Relaxed point defects in Ag2In2GeSe6 (Cc)

Each is one defect in a periodic cell, named by the atoms that it adds and removes. Nearby atoms may have rearranged, and its site needn't be the most stable one. Unless it was free, the lattice is the bulk crystal's, which may come from another functional.

One Se vacancy (Ag12Ge6In12Se35, charge +2), relaxed in r2SCAN+rVV10:
65
Lattice="4.2605 0 -11.9697 -12.7573 0 0.0194 -6.3786 11.2721 0.0097" pbc="T T T"
In -4.194 8.062 -11.95
In -4.088 0.287 -11.913
Ag -8.272 1.009 -11.873
In -10.6 4.238 -11.901
Ag -2.24 4.502 -11.942
Se -6.248 9.58 -11.379
Se -5.868 2.182 -11.254
Se 0.095 5.745 -11.323
Se -10.335 9.246 -10.684
Se 2.386 1.998 -10.531
Se -4.086 5.86 -10.523
Ag -12.964 8.603 -10.425
Ag -0.244 1.623 -10.072
Ag -6.667 5.24 -9.998
Ge -6.467 1.721 -9.111
Ge -6.051 9.452 -9.059
Ge -12.543 5.537 -8.97
Se -3.801 9.563 -8.467
Se -10.265 5.66 -8.404
Se -7.346 7.559 -8.357
Se -1.018 3.666 -8.34
In -3.205 6.977 -8.33
In -9.332 9.626 -8.282
Se -12.591 10.909 -8.333
In -9.719 3.113 -8.238
Se -7.243 11.22 -8.051
Se -13.428 7.481 -7.994
Se -7.081 3.557 -7.889
Se -4.148 5.917 -6.139
Se -10.499 2.011 -6.025
Ag -4.31 10.66 -6.008
In -0.051 3.272 -5.918
Ag -10.696 6.655 -5.863
In -6.421 7.185 -5.859
Se -10.323 9.252 -5.906
In -12.486 10.748 -5.642
Se -2.11 1.75 -5.378
Ag -4.147 3.426 -5.445
Se -14.732 9.441 -5.419
Se -8.327 5.502 -5.341
Se -6.098 1.834 -4.52
Se -12.631 5.488 -4.519
Se -6.147 9.409 -4.536
Ag -2.484 5.864 -4.058
Ag -8.718 2.095 -4.018
Ag -8.703 9.632 -3.851
Ge -14.612 9.513 -3.079
Ge -1.863 1.954 -3.038
Ge -8.208 5.748 -3.009
Se -12.321 9.519 -2.573
Se -12.344 1.872 -2.464
Se -5.961 5.756 -2.404
Se -9.5 0.043 -2.289
Se -3.15 3.782 -2.335
In -11.676 4.431 -2.32
Se -9.55 7.527 -2.32
In -5.288 8.321 -2.303
In -5.267 0.807 -2.247
Se -9.14 3.823 -2.028
Se -15.522 7.617 -2.042
Se -2.77 0.116 -1.918
Ag -12.636 8.137 -0.167
Se -6.236 9.488 -0.159
Se -6.245 1.848 -0.075
Se -12.568 5.504 -0.103

One Se vacancy (Ag12Ge6In12Se35, charge -2), relaxed in r2SCAN+rVV10:
65
Lattice="4.2605 0 -11.9697 -12.7573 0 0.0194 -6.3786 11.2721 0.0097" pbc="T T T"
Ag -2.116 4.406 -11.93
In -4.177 8.109 -11.855
In -4.159 0.401 -11.818
Ag -8.029 0.963 -11.771
In -10.568 4.191 -11.847
Se 0.162 5.738 -11.342
Se -6.296 9.524 -11.316
Se -5.789 2.175 -10.9
Se 2.448 1.917 -10.59
Se -3.982 5.812 -10.588
Se -10.356 9.434 -10.543
Ag -6.581 5.115 -10.262
Ag -0.161 1.569 -10.003
Ag -12.97 9.335 -9.979
Ge -12.502 5.538 -8.989
Ge -6.108 9.354 -8.975
Se -3.788 9.416 -8.526
Ge -5.478 1.927 -8.439
Se -1.076 3.686 -8.394
Se -10.256 5.485 -8.4
Se -7.181 7.37 -8.394
In -9.46 2.916 -8.284
In -3.207 6.856 -8.309
In -9.759 11.075 -8.306
Se -7.187 0.172 -8.238
Se -7.13 3.886 -7.998
Se -13.437 7.48 -8.046
Se -6.991 11.211 -7.919
Ag -4.453 3.031 -6.156
Se -10.448 9.351 -6.161
Se -10.476 1.923 -6.066
Se -4.05 5.665 -6.123
Ag -4.386 10.562 -6.065
In 0.001 3.237 -6.035
In -6.358 6.956 -5.952
Ag -10.552 6.748 -5.949
In -12.71 10.608 -5.907
Se -2.093 1.787 -5.397
Se -8.332 5.387 -5.264
Se -14.869 9.251 -5.315
Se -6.156 1.648 -4.574
Se -12.539 5.462 -4.611
Se -6.203 9.201 -4.573
Ag -8.741 2.18 -4.057
Ag -2.379 5.898 -4.051
Ag -8.856 9.62 -4.121
Ge -1.881 1.953 -3.056
Ge -8.248 5.746 -2.959
Ge -14.653 9.501 -3
Se -12.376 9.397 -2.475
Se -12.363 1.845 -2.442
In -11.701 4.395 -2.367
Se -5.98 5.683 -2.392
Se -9.476 0.092 -2.262
In -5.301 0.671 -2.302
Se -3.1 3.797 -2.319
Se -9.494 7.583 -2.269
In -5.341 8.241 -2.278
Se -2.774 0.037 -2.049
Se -9.177 3.82 -1.96
Se -15.572 7.588 -1.992
Se -12.598 5.547 -0.196
Se -6.142 1.775 -0.097
Se -6.185 9.459 -0.124
Ag -12.83 8.185 -0.04

One Se vacancy (Ag12Ge6In12Se35, charge -1, atomic moments summing to 0.6 μB), relaxed in r2SCAN+rVV10:
65
Lattice="4.2605 0 -11.9697 -12.7573 0 0.0194 -6.3786 11.2721 0.0097" pbc="T T T"
Ag -2.124 4.418 -11.954
In -4.15 0.428 -11.901
In -10.553 4.188 -11.859
In -4.185 8.101 -11.878
Ag -8.086 0.972 -11.805
Se 0.168 5.728 -11.343
Se -6.29 9.542 -11.321
Se -5.816 2.146 -10.953
Se -3.97 5.825 -10.583
Se 2.471 1.949 -10.544
Se -10.396 9.478 -10.545
Ag -6.56 5.115 -10.155
Ag -0.151 1.575 -10.011
Ag -13.029 9.28 -9.978
Ge -12.475 5.508 -9
Ge -6.142 9.323 -8.989
Ge -5.478 1.732 -8.556
Se -3.843 9.417 -8.48
Se -1.047 3.675 -8.385
Se -10.217 5.512 -8.407
Se -7.242 7.37 -8.376
Se -7.27 0.108 -8.275
In -9.362 2.96 -8.259
In -3.178 6.862 -8.307
In -9.764 10.894 -8.307
Se -13.394 7.445 -8.021
Se -7.093 11.196 -7.952
Se -6.912 3.733 -7.907
Se -10.466 1.949 -6.082
Ag -4.446 3.018 -6.133
Se -4.038 5.673 -6.128
Se -10.483 9.44 -6.128
In 0.016 3.27 -6.009
Ag -10.6 6.81 -5.999
Ag -4.357 10.601 -6.036
In -6.335 6.971 -5.944
In -12.787 10.661 -5.906
Se -2.085 1.811 -5.402
Se -8.374 5.469 -5.29
Se -14.872 9.224 -5.311
Se -6.183 1.669 -4.566
Se -12.538 5.5 -4.595
Se -6.181 9.222 -4.581
Ag -8.77 2.182 -4.053
Ag -8.804 9.619 -4.105
Ag -2.386 5.897 -4.042
Ge -1.879 1.969 -3.058
Ge -8.243 5.75 -2.976
Ge -14.656 9.483 -2.997
Se -12.361 1.882 -2.457
Se -5.977 5.694 -2.417
Se -12.388 9.395 -2.448
Se -9.5 0.076 -2.301
In -5.295 0.667 -2.316
Se -3.106 3.802 -2.319
In -11.702 4.438 -2.346
Se -9.498 7.586 -2.291
In -5.334 8.253 -2.281
Se -2.768 0.05 -2.054
Se -9.177 3.833 -1.973
Se -15.571 7.585 -1.967
Se -6.133 1.782 -0.109
Se -12.566 5.538 -0.13
Se -6.2 9.464 -0.133
Ag -12.797 8.177 0.014

One Ag vacancy (Ag11Ge6In12Se36, charge -1), relaxed in r2SCAN+rVV10:
65
Lattice="4.2605 0 -11.9697 -12.7573 0 0.0194 -6.3786 11.2721 0.0097" pbc="T T T"
In -4.242 0.52 -11.896
In -10.565 4.194 -11.864
In -4.13 7.97 -11.908
Ag -8.522 8.231 -11.94
Se -6.375 1.887 -11.359
Se 0.148 5.745 -11.33
Se -6.207 9.471 -11.326
Se 2.43 1.968 -10.562
Se -4.004 5.723 -10.536
Se -10.414 9.53 -10.537
Ag -13.076 9.122 -10.128
Ag -0.138 1.709 -9.979
Ag -6.622 5.342 -10.026
Ge -6.107 1.777 -9.061
Ge -12.468 5.552 -8.984
Ge -6.081 9.291 -9.004
Se -3.845 1.857 -8.44
Se -10.214 5.613 -8.397
Se -3.831 9.339 -8.4
In -9.559 3.045 -8.305
Se -0.994 3.744 -8.267
In -3.155 6.783 -8.287
Se -7.344 7.454 -8.311
In -9.548 10.581 -8.297
Se -13.703 11.198 -8.299
Se -7.025 3.657 -7.98
Se -13.396 7.471 -8.006
Se -7.014 11.195 -7.995
Se -10.431 1.973 -6.07
Se -4.056 5.691 -6.085
Se -10.425 9.505 -6.071
Ag -4.24 3.044 -5.981
Ag -10.623 6.87 -5.969
Ag -4.262 10.601 -5.962
In 0.062 3.29 -5.871
In -6.321 7.025 -5.918
In -12.703 10.823 -5.908
Se -1.963 1.744 -5.315
Se -8.368 5.498 -5.342
Se -14.731 9.274 -5.325
Se -6.128 1.771 -4.528
Se -12.501 5.561 -4.541
Se -6.113 9.235 -4.534
Ag -8.746 2.155 -4
Ag -2.357 5.889 -4.034
Ag -8.72 9.671 -4.017
Ge -1.772 1.971 -2.983
Ge -8.198 5.712 -3.019
Ge -14.572 9.493 -3.005
Se -5.927 5.615 -2.48
Se -12.287 1.955 -2.393
Se -12.309 9.432 -2.434
Se -9.471 0.043 -2.345
In -5.251 0.716 -2.28
Se -3.075 3.797 -2.326
In -11.683 4.491 -2.277
Se -9.456 7.55 -2.334
In -5.292 8.172 -2.252
Se -2.731 0.082 -1.968
Se -15.498 7.592 -1.977
Se -9.148 3.856 -1.946
Se -6.242 9.415 -0.196
Se -6.18 1.77 -0.065
Se -12.59 5.593 -0.082
Ag -6.375 4.412 -0.011

One Ge vacancy (Ag12Ge5In12Se36, charge -4), loosely relaxed in r2SCAN+rVV10:
65
Lattice="4.2605 0 -11.9697 -12.7573 0 0.0194 -6.3786 11.2721 0.0097" pbc="T T T"
Ag -2.03 4.512 -11.91
In -4.227 7.969 -11.851
Ag -8.531 8.267 -11.866
Ag -8.502 0.54 -11.822
Se -6.386 2.045 -11.651
In -10.456 4.248 -11.741
Se 0.256 5.817 -11.301
Se -6.197 9.573 -11.259
In -4.216 0.88 -11.133
Se 2.427 1.956 -10.496
Se -3.984 5.743 -10.507
Ag -6.423 4.352 -10.377
Se -10.359 9.57 -10.418
Ag -0.177 1.654 -9.943
Ag -13.01 9.313 -9.883
Ge -12.332 5.562 -8.95
Ge -6.023 9.313 -8.924
Se -3.743 1.799 -8.647
Se -3.731 9.422 -8.461
Se -7.282 0.249 -8.426
Se -1.012 3.789 -8.395
Se -10.117 5.351 -8.402
Se -7.185 7.38 -8.419
In -3.139 6.845 -8.262
In -8.925 2.419 -8.221
In -9.514 10.645 -8.15
Se -13.356 7.463 -7.962
Se -7.029 4.069 -7.902
Se -6.938 11.186 -7.865
Ag -4.949 3.047 -6.61
Ag -10.557 6.854 -6.173
Se -4.035 5.676 -6.098
In -12.866 10.93 -6.074
Se -10.419 1.927 -6.031
In 0.036 3.231 -6.04
In -6.323 6.984 -5.989
Se -10.561 9.514 -6.04
Ag -4.236 10.584 -5.936
Se -2.24 2.018 -5.467
Se -8.366 5.52 -5.302
Se -14.743 9.275 -5.283
Se -12.457 5.469 -4.61
Se -6.169 9.233 -4.575
Se -6.217 1.766 -4.514
Ag -2.304 5.865 -4.089
Ag -8.781 9.697 -4.071
Ag -8.838 1.979 -3.83
Ge -1.927 2.048 -3.143
Ge -8.255 5.764 -2.996
Ge -14.64 9.567 -2.949
Se -12.437 1.879 -2.521
Se -5.978 5.674 -2.436
Se -12.365 9.375 -2.396
In -5.42 0.664 -2.27
In -11.708 4.392 -2.322
Se -9.468 7.634 -2.294
In -5.276 8.216 -2.319
Se -3.045 3.874 -2.217
Se -2.835 0.146 -2.086
Se -9.407 0.046 -2.032
Se -15.524 7.564 -2.047
Se -9.165 3.886 -1.926
Se -6.131 1.852 -0.052
Se -12.491 5.597 -0.12
Se -6.184 9.225 -0.082

One Ge vacancy (Ag12Ge5In12Se36, charge -3, atomic moments summing to 0.7 μB), loosely relaxed in r2SCAN+rVV10:
65
Lattice="4.2605 0 -11.9697 -12.7573 0 0.0194 -6.3786 11.2721 0.0097" pbc="T T T"
Ag -2.019 4.532 -11.883
In -4.211 7.977 -11.873
Ag -8.514 8.285 -11.85
In -10.466 4.264 -11.728
Se -6.461 2.039 -11.448
Se 0.262 5.841 -11.28
Se -6.179 9.572 -11.267
In -4.197 0.857 -11.132
Se 2.418 1.947 -10.531
Se -3.983 5.76 -10.502
Ag -6.449 4.425 -10.384
Se -10.364 9.558 -10.413
Ag -0.179 1.659 -9.951
Ag -13.017 9.271 -9.895
Ge -12.337 5.55 -8.931
Ge -6.016 9.307 -8.931
Se -3.749 1.773 -8.638
Se -7.29 0.204 -8.411
Se -1.022 3.777 -8.398
Se -10.111 5.31 -8.411
Se -7.223 7.398 -8.416
Se -3.732 9.417 -8.441
In -8.959 2.334 -8.242
In -3.126 6.845 -8.245
In -9.502 10.62 -8.141
Se -7.009 3.985 -7.952
Se -13.345 7.462 -7.937
Se -6.931 11.189 -7.886
Ag -4.896 3.074 -6.609
Ag -10.569 6.841 -6.196
In 0.052 3.224 -6.057
Se -4.051 5.688 -6.085
In -12.851 10.929 -6.053
Se -10.407 1.91 -6.033
In -6.328 7.02 -5.996
Se -10.559 9.498 -6.031
Ag -4.283 10.57 -5.932
Se -2.204 1.997 -5.449
Se -8.358 5.503 -5.34
Se -14.764 9.335 -5.227
Se -12.461 5.468 -4.629
Se -6.19 9.238 -4.556
Se -6.178 1.78 -4.52
Ag -2.301 5.886 -4.082
Ag -8.805 9.696 -4.05
Ag -8.79 1.987 -3.867
Ge -1.917 2.042 -3.128
Ge -8.238 5.73 -3.015
Ge -14.643 9.597 -2.894
Se -12.394 1.864 -2.578
In -11.706 4.407 -2.351
Se -5.976 5.648 -2.422
Se -12.365 9.411 -2.366
In -5.403 0.695 -2.257
Se -9.47 7.594 -2.317
In -5.291 8.196 -2.315
Se -3.016 3.881 -2.218
Se -2.823 0.145 -2.062
Se -9.405 0.108 -2
Se -15.53 7.584 -2.033
Se -9.171 3.863 -1.94
Ag -12.867 0.603 -0.104
Se -12.495 5.604 -0.145
Se -6.179 9.259 -0.096
Se -6.143 1.874 -0.045

One In vacancy (Ag12Ge6In11Se36, charge -3), loosely relaxed in r2SCAN+rVV10:
65
Lattice="4.2605 0 -11.9697 -12.7573 0 0.0194 -6.3786 11.2721 0.0097" pbc="T T T"
In -10.539 4.278 -11.894
In -4.144 7.955 -11.936
Ag -8.536 8.215 -11.823
Ag -8.45 0.903 -11.723
Se -5.979 1.602 -11.45
Se 0.246 5.885 -11.3
Se -6.194 9.458 -11.302
Se -3.88 5.712 -10.602
Se 2.271 2.047 -10.526
Se -10.431 9.32 -10.487
Ag -0.384 1.571 -10.223
Ag -6.491 5.423 -10.094
Ag -12.987 9.196 -9.959
Ge -6.033 1.722 -9.207
Ge -12.442 5.544 -8.967
Ge -6.069 9.288 -8.971
In -9.572 10.488 -8.452
Se -0.963 3.691 -8.361
Se -3.816 9.329 -8.363
Se -7.386 0.014 -8.255
Se -3.87 1.774 -8.281
In -9.489 3.027 -8.275
Se -10.196 5.577 -8.335
In -3.17 6.769 -8.322
Se -7.309 7.428 -8.292
Se -6.973 3.665 -8.143
Se -7.042 11.2 -8.049
Se -13.414 7.408 -7.93
Se -10.446 1.937 -6.089
Se -4.062 5.669 -6.104
Se -10.406 9.504 -6.086
Ag -4.438 3.036 -5.964
In 0.053 3.278 -5.964
Ag -10.608 6.893 -5.916
In -6.313 7.013 -5.872
Ag -4.125 10.54 -5.86
In -12.666 10.82 -5.906
Se -2.01 1.809 -5.335
Se -8.34 5.467 -5.305
Se -14.601 9.179 -5.302
Se -6.225 9.319 -4.644
Se -6.218 1.733 -4.465
Se -12.473 5.485 -4.533
Ag -2.335 5.933 -4.095
Ag -8.809 9.648 -3.969
Ag -8.844 2.002 -3.91
Ge -1.866 2.01 -3.012
Ge -8.182 5.731 -2.977
Ge -14.621 9.543 -2.968
Se -16.197 11.147 -2.465
Se -5.94 5.983 -2.433
Se -12.39 1.931 -2.343
Se -3.107 3.867 -2.332
In -11.588 4.433 -2.276
Se -9.555 7.521 -2.321
In -5.129 8.713 -2.304
Se -12.375 9.513 -2.335
In -5.406 0.806 -2.092
Se -2.827 0.128 -2.002
Se -15.52 7.572 -2.031
Se -9.073 3.812 -1.926
Ag -5.904 4.286 -0.283
Se -12.528 5.576 -0.123
Se -6.248 9.44 -0.053
Se -6.478 1.816 -0.044

One In vacancy (Ag12Ge6In11Se36, charge -2, atomic moments summing to 0.7 μB), loosely relaxed in r2SCAN+rVV10:
65
Lattice="4.2605 0 -11.9697 -12.7573 0 0.0194 -6.3786 11.2721 0.0097" pbc="T T T"
In -10.531 4.319 -11.906
In -4.186 7.943 -11.948
Ag -8.7 8.401 -11.9
Ag -8.37 0.881 -11.739
Se -5.832 1.293 -11.419
Se 0.236 5.903 -11.288
Se -6.235 9.447 -11.305
Se 2.326 2.053 -10.58
Se -3.875 5.708 -10.613
Se -10.562 9.545 -10.483
Ag -0.328 1.57 -10.23
Ag -6.496 5.51 -10.13
Ag -13.117 9.101 -9.93
Ge -6.004 1.634 -9.151
Ge -12.447 5.516 -8.962
Ge -6.075 9.277 -8.979
Se -0.943 3.654 -8.36
Se -10.189 5.572 -8.357
Se -3.827 9.314 -8.364
In -9.492 3.014 -8.305
Se -6.958 3.639 -8.293
In -3.177 6.756 -8.326
Se -7.341 7.437 -8.292
In -9.546 10.546 -8.348
Se -3.852 1.804 -8.244
Se -13.771 11.251 -8.206
Se -7.016 11.205 -8.047
Se -13.416 7.369 -7.896
Se -10.419 1.942 -6.102
Se -4.082 5.659 -6.116
Se -10.41 9.472 -6.074
In 0.077 3.279 -5.953
Ag -4.364 3.03 -5.894
Ag -10.577 6.846 -5.925
In -6.328 6.999 -5.869
In -12.663 10.809 -5.861
Ag -4.125 10.551 -5.848
Se -1.957 1.784 -5.296
Se -8.328 5.421 -5.302
Se -14.611 9.172 -5.312
Se -12.494 5.512 -4.555
Se -6.219 9.307 -4.65
Se -6.205 1.742 -4.469
Ag -2.362 5.934 -4.111
Ag -8.79 9.674 -3.97
Ag -8.827 2.015 -3.91
Ge -1.846 2.016 -2.973
Ge -8.185 5.716 -2.971
Ge -14.636 9.548 -2.986
Se -16.203 11.159 -2.491
Se -5.941 5.957 -2.429
Se -9.556 7.522 -2.35
Se -12.379 9.526 -2.369
Se -12.361 1.993 -2.304
Se -3.105 3.875 -2.336
In -11.607 4.523 -2.279
In -5.164 8.661 -2.306
In -5.392 0.822 -2.095
Se -2.817 0.126 -1.987
Se -15.527 7.58 -2.034
Se -9.108 3.809 -1.916
Ag -5.887 4.279 -0.281
Se -12.557 5.698 -0.13
Se -6.286 9.43 -0.066
Se -6.452 1.806 -0.031

One interstitial Se atom (Ag12Ge6In12Se37, charge -2), relaxed in r2SCAN+rVV10:
67
Lattice="4.2605 0 -11.9697 -12.7573 0 0.0194 -6.3786 11.2721 0.0097" pbc="T T T"
Ag -8.521 0.715 -11.926
In -10.47 4.13 -11.871
Se -6.318 2.203 -11.301
Se 0.458 5.876 -11.255
Se -6.302 9.461 -11.317
Ag -8.609 8.082 -11.243
Se -10.694 9.875 -10.906
Se -3.826 5.761 -10.732
Se 2.261 1.881 -10.555
Ag -6.394 5.016 -10.46
Ag -13.054 9.203 -9.995
Ag -0.395 1.603 -9.943
Ge -6.015 1.852 -8.983
Ge 0.115 5.436 -8.987
Ge -5.954 9.362 -8.996
Se -9.366 7.495 -8.805
Se -3.683 9.698 -8.657
Se -1.381 3.711 -8.488
In -9.646 9.998 -8.435
Se -7.432 0.108 -8.285
Se -3.85 1.535 -8.313
In -3.433 6.965 -8.335
Se -6.22 7.106 -8.316
In -9.437 2.532 -8.217
Se -7.103 3.746 -8.082
Se -13.527 7.436 -8.089
Se -7.198 11.046 -7.992
Se -10.752 4.869 -7.666
In 0.159 3.385 -6.235
Se -10.53 1.634 -6.035
Ag -4.144 2.992 -6.021
Se -3.827 5.596 -5.988
Ag -4.072 10.268 -6.037
Se -10.525 9.644 -5.914
In -12.743 10.938 -5.885
Ag -10.778 7.065 -5.804
In -6.069 6.87 -5.657
Se -1.829 1.782 -5.382
Se -8.389 5.693 -5.424
Se -14.554 9.148 -5.265
Se -6.105 9.288 -4.609
Se -6.129 1.898 -4.545
Se -12.554 5.491 -4.534
Ag -8.755 2.216 -4.204
Ag -8.682 9.696 -4.02
Ag -2.332 5.884 -3.867
Ge -1.802 2.001 -3.074
Ge -8.238 5.799 -3.096
Ge -14.555 9.571 -2.961
Se -5.94 5.813 -2.586
Se -9.55 0.139 -2.523
Se -12.329 1.889 -2.383
In -11.652 4.429 -2.36
Se -9.569 7.586 -2.409
In -5.283 0.797 -2.316
Se -3.12 3.771 -2.278
In -5.266 8.394 -2.303
Se -9.104 3.856 -2.107
Se -12.384 9.561 -2.15
Se -2.767 0.123 -2.027
Se -15.539 7.676 -1.957
In -8.524 0.818 -0.163
Se -6.181 2.018 -0.184
Se -12.575 5.572 -0.213
Ag -6.054 4.679 -0.104
Se -6.28 9.361 -0.131
In -8.529 7.984 -0.026

One interstitial Se atom (Ag12Ge6In12Se37, charge -1, atomic moments summing to 0.6 μB), relaxed in r2SCAN+rVV10:
67
Lattice="4.2605 0 -11.9697 -12.7573 0 0.0194 -6.3786 11.2721 0.0097" pbc="T T T"
Ag -8.535 0.719 -11.946
In -10.498 4.125 -11.901
Ag -8.583 8.101 -11.369
Se -6.293 2.139 -11.308
Se 0.432 5.872 -11.274
Se -6.267 9.507 -11.317
Se -10.684 9.783 -10.822
Se -3.875 5.76 -10.704
Se 2.27 1.894 -10.554
Ag -6.421 4.956 -10.477
Ag -0.385 1.624 -9.957
Ag -13.095 9.191 -9.98
Ge -6.018 1.833 -8.985
Ge 0.106 5.426 -9.01
Ge -5.93 9.413 -9.001
Se -9.027 7.503 -8.789
Se -3.661 9.578 -8.567
Se -1.38 3.711 -8.476
In -9.564 10.064 -8.419
Se -7.451 0.108 -8.287
Se -3.842 1.549 -8.326
In -3.361 6.897 -8.339
Se -6.366 7.187 -8.321
In -9.432 2.611 -8.234
Se -7.064 3.756 -8.084
Se -13.495 7.419 -8.063
Se -7.134 11.098 -7.959
Se -10.743 4.94 -7.697
In 0.153 3.405 -6.225
Se -10.522 1.687 -6.054
Ag -4.167 3.002 -6.019
Se -3.878 5.625 -6.029
Se -10.535 9.601 -5.981
Ag -4.107 10.333 -5.981
In -12.752 10.932 -5.899
Ag -10.785 7.043 -5.77
In -6.106 6.916 -5.645
Se -1.853 1.808 -5.394
Se -8.395 5.678 -5.417
Se -14.579 9.172 -5.265
Se -6.126 9.315 -4.58
Se -6.143 1.882 -4.549
Se -12.573 5.496 -4.533
Ag -8.772 2.198 -4.172
Ag -8.724 9.694 -4.05
Ag -2.358 5.881 -3.902
Ge -1.806 1.999 -3.085
Ge -8.246 5.795 -3.087
Ge -14.555 9.553 -2.956
Se -5.945 5.812 -2.589
Se -9.533 0.117 -2.462
Se -12.33 1.882 -2.4
In -11.659 4.418 -2.369
Se -9.575 7.585 -2.407
In -5.287 0.79 -2.32
Se -3.138 3.766 -2.306
In -5.268 8.391 -2.289
Se -12.376 9.543 -2.17
Se -2.772 0.119 -2.05
Se -9.113 3.858 -2.09
Se -15.544 7.657 -1.967
Se -6.186 1.992 -0.171
Se -12.588 5.557 -0.218
In -8.49 0.739 -0.105
Ag -6.105 4.667 -0.103
Se -6.281 9.361 -0.118
In -8.527 7.987 -0.031

One interstitial Ag atom (Ag13Ge6In12Se36, charge +1), relaxed in r2SCAN+rVV10:
67
Lattice="4.2605 0 -11.9697 -12.7573 0 0.0194 -6.3786 11.2721 0.0097" pbc="T T T"
In -4.146 0.34 -11.866
In -10.567 4.237 -11.855
Ag -2.061 4.412 -11.886
In -4.172 8.109 -11.905
Ag -8.453 8.168 -11.936
Ag -4.899 3.894 -11.637
Se -6.3 1.752 -11.258
Se 0.168 5.79 -11.304
Se -6.236 9.575 -11.293
Se 2.345 2.006 -10.509
Se -10.355 9.414 -10.465
Se -3.876 5.929 -10.447
Ag -0.251 1.615 -9.945
Ag -6.553 5.466 -9.93
Ag -12.976 9.145 -9.926
Ge -12.437 5.535 -8.967
Ge -6.058 9.306 -8.978
Ge -6.07 1.722 -8.914
Se -3.795 1.801 -8.433
Se -10.17 5.589 -8.417
Se -3.792 9.354 -8.418
In -9.505 3.043 -8.256
Se -1.006 3.737 -8.314
Se -7.365 7.497 -8.299
In -9.499 10.515 -8.236
Se -13.747 11.2 -8.21
In -3.084 6.843 -8.071
Se -6.97 3.664 -7.959
Se -13.309 7.433 -7.886
Se -6.983 11.175 -7.902
Se -10.478 1.949 -6.1
Ag -4.236 3.06 -6.003
Se -4.098 5.699 -5.99
Ag -10.648 6.822 -5.973
Se -10.419 9.451 -6.033
Ag -4.246 10.585 -5.974
In 0.028 3.294 -5.926
In -6.34 7.085 -5.906
In -12.689 10.75 -5.832
Se -1.987 1.746 -5.328
Se -8.358 5.544 -5.348
Se -14.756 9.244 -5.287
Se -12.571 5.552 -4.574
Se -6.094 1.747 -4.538
Se -6.126 9.292 -4.515
Ag -8.699 1.939 -4.159
Ag -2.391 5.896 -3.956
Ag -8.735 9.644 -3.992
Ge -1.833 1.978 -3.012
Ge -8.199 5.782 -3.036
Ge -14.584 9.472 -2.971
Se -12.33 1.925 -2.41
Se -5.976 5.671 -2.369
Se -12.322 9.436 -2.402
Se -9.47 0.038 -2.293
In -5.276 0.72 -2.269
Se -9.215 3.794 -2.268
Se -3.111 3.793 -2.294
In -11.763 4.502 -2.333
Se -9.507 7.552 -2.278
In -5.263 8.223 -2.279
Se -2.752 0.079 -1.977
Se -15.503 7.599 -1.905
Ag -13.013 0.64 -0.075
Se -12.53 5.534 -0.057
Se -6.133 9.335 -0.072
Se -6.201 1.778 -0.049

One interstitial Ge atom (Ag12Ge7In12Se36, charge +4), loosely relaxed in r2SCAN+rVV10:
67
Lattice="4.2605 0 -11.9697 -12.7573 0 0.0194 -6.3786 11.2721 0.0097" pbc="T T T"
In -4.264 7.967 -11.952
In -4.364 0.465 -11.928
Ag -8.588 8.084 -11.681
Se -6.351 9.462 -11.35
Se -6.429 1.963 -11.313
Se 0.042 5.771 -11.293
Se 2.284 1.916 -10.749
Se -4.082 5.769 -10.508
Se -10.486 9.565 -10.49
Ag -0.249 1.203 -10.361
Ag -12.983 8.658 -10.278
Ag -6.685 5.766 -10.158
Ge -6.081 1.812 -9.035
Ge -12.426 5.656 -8.953
Ge -6.071 9.318 -9.009
Se -3.814 1.998 -8.544
In -10.209 3.161 -8.49
Se -10.125 5.759 -8.527
Se -3.788 9.474 -8.539
Se -0.371 3.503 -8.284
In -3.231 6.915 -8.311
In -9.544 10.7 -8.317
Se -7.306 7.49 -8.237
Se -7.001 11.239 -8.031
Se -7.191 0.006 -7.884
Se -7.255 3.614 -7.925
Se -13.446 7.48 -7.926
Ge -7.795 1.819 -6.412
Se -10.274 1.825 -6.129
Ag -4.106 3.118 -6.099
Se -3.985 5.743 -6.097
Se -10.096 9.319 -6.135
Ag -10.539 6.683 -6.011
Ag -4.22 10.384 -6.041
In -6.268 6.993 -5.855
In -0.016 3.424 -5.666
Se -1.952 1.73 -5.384
Se -8.287 5.402 -5.327
Se -14.629 9.28 -5.311
In -12.234 10.322 -5.213
Se -5.978 1.756 -4.651
Se -12.489 5.687 -4.476
Se -6.065 9.254 -4.541
Ag -2.378 5.967 -3.996
Ag -8.627 2.073 -3.854
Ag -8.626 9.582 -3.933
Ge -1.849 1.994 -3.052
Ge -8.2 5.718 -3.011
Ge -14.622 9.482 -2.973
Se -12.309 2.04 -2.601
Se -12.287 9.629 -2.506
Se -9.577 0.031 -2.379
Se -3.252 3.766 -2.448
Se -5.938 5.684 -2.448
Se -9.555 7.516 -2.373
In -5.243 8.222 -2.281
In -11.629 4.594 -2.237
Se -2.71 0.079 -1.99
In -5.2 0.896 -2.002
Se -9.133 3.839 -1.934
Se -15.461 7.602 -1.878
Ag -12.86 0.627 -0.219
Se -12.717 5.501 -0.074
Se -6.259 9.303 -0.133
Se -6.41 1.925 -0.014
In -15.01 4.199 -0.03
Ag -6.494 4.56 -0.017
